Relaxed structures from a DFT study of N on C's site in TaC (Fm-3m)

They can include metastable forms and reference structures, such as a clean host or a free molecule. Learned potentials proposed many of the starting structures, and made any amorphous part.

A periodic cell (C63NTa64), relaxed in PBEsol:
128
Lattice="0 8.8778 8.8778 8.8778 0 8.8778 8.8778 8.8778 0" pbc="T T T"
Ta 0.009 0.008 0.008
Ta 4.429 4.429 0.008
N 2.22 2.219 2.218
C 4.428 4.427 2.218
Ta 6.645 4.429 2.218
Ta 4.429 6.644 2.218
C 6.658 6.657 2.218
Ta 8.886 6.671 2.218
Ta 6.671 8.885 2.218
C 8.888 8.888 2.218
Ta 4.429 0.009 4.428
C 4.427 2.219 4.427
Ta 6.645 2.218 4.428
Ta 0.009 4.429 4.428
C 2.219 4.427 4.427
Ta 4.429 4.428 4.428
C 6.659 4.439 4.438
Ta 2.219 6.644 4.428
C 4.439 6.659 4.438
Ta 6.658 6.658 4.441
C 8.877 6.656 4.438
Ta 11.097 6.671 4.429
C 6.656 8.876 4.438
Ta 8.887 8.886 4.428
C 11.097 8.887 4.427
Ta 6.671 11.096 4.429
C 8.888 11.096 4.427
Ta 11.096 11.096 4.5
Ta 4.43 2.218 6.644
Ta 2.219 4.43 6.644
Ta 11.097 8.885 6.644
Ta 8.886 11.096 6.644
C 6.658 2.218 6.657
Ta 8.886 2.219 6.67
C 4.439 4.439 6.658
Ta 6.658 4.441 6.657
C 8.877 4.439 6.656
Ta 11.097 4.429 6.67
C 2.219 6.658 6.657
Ta 4.441 6.657 6.657
C 6.658 6.657 6.657
Ta 8.874 6.657 6.657
C 11.097 6.657 6.657
Ta 2.219 8.886 6.67
C 4.439 8.876 6.656
Ta 6.658 8.874 6.657
C 8.877 8.876 6.658
C 13.317 8.876 6.658
Ta 4.43 11.096 6.67
C 6.658 11.096 6.657
C 11.097 11.096 6.668
C 8.877 13.316 6.658
Ta 11.097 11.096 8.847
Ta 6.671 2.219 8.886
C 8.888 2.218 8.887
C 6.657 4.439 8.876
Ta 8.887 4.428 8.886
C 11.097 4.427 8.887
Ta 11.097 6.645 8.886
Ta 2.219 6.671 8.886
C 4.439 6.656 8.876
Ta 6.658 6.657 8.873
C 8.877 6.659 8.876
C 13.317 6.659 8.876
C 2.219 8.887 8.887
Ta 4.43 8.886 8.886
C 6.659 8.876 8.876
Ta 8.886 8.886 8.885
C 11.097 8.875 8.875
Ta 13.307 8.886 8.886
C 15.534 8.876 8.876
C 4.428 11.096 8.887
Ta 6.645 11.096 8.886
C 8.876 11.096 8.875
C 13.318 11.096 8.875
C 6.659 13.316 8.876
Ta 8.887 13.306 8.886
C 11.097 13.317 8.875
Ta 13.307 13.307 8.885
C 8.877 15.534 8.876
Ta 6.671 4.43 11.096
C 8.888 4.427 11.096
Ta 11.097 4.501 11.096
Ta 8.887 6.644 11.096
Ta 4.43 6.67 11.096
C 6.658 6.658 11.096
C 11.097 6.669 11.096
Ta 11.098 8.848 11.096
C 4.427 8.887 11.096
Ta 6.644 8.887 11.096
C 8.876 8.875 11.096
C 13.318 8.876 11.096
Ta 4.502 11.096 11.096
C 6.669 11.097 11.096
Ta 8.849 11.096 11.096
C 11.097 11.096 11.096
Ta 13.344 11.097 11.096
C 15.524 11.096 11.096
Ta 17.693 11.096 11.096
C 8.876 13.318 11.096
Ta 11.097 13.343 11.096
C 13.318 13.318 11.096
C 11.097 15.524 11.096
Ta 11.096 17.693 11.096
C 8.877 6.659 13.316
C 6.659 8.876 13.316
Ta 8.887 8.886 13.306
C 11.097 8.875 13.317
Ta 13.306 8.886 13.306
C 8.876 11.096 13.317
Ta 11.097 11.097 13.345
C 13.318 11.096 13.317
Ta 8.886 13.306 13.306
C 11.097 13.318 13.317
Ta 13.307 13.306 13.307
C 15.534 13.317 13.316
C 13.317 15.534 13.316
Ta 15.535 15.535 13.319
C 8.877 8.876 15.534
C 11.097 11.096 15.524
C 13.317 13.317 15.534
Ta 15.536 13.319 15.535
Ta 13.319 15.535 15.535
C 15.536 15.535 15.535
Ta 17.752 15.535 15.535
Ta 15.536 17.752 15.535
Ta 11.097 11.095 17.691
Ta 15.536 15.535 17.751
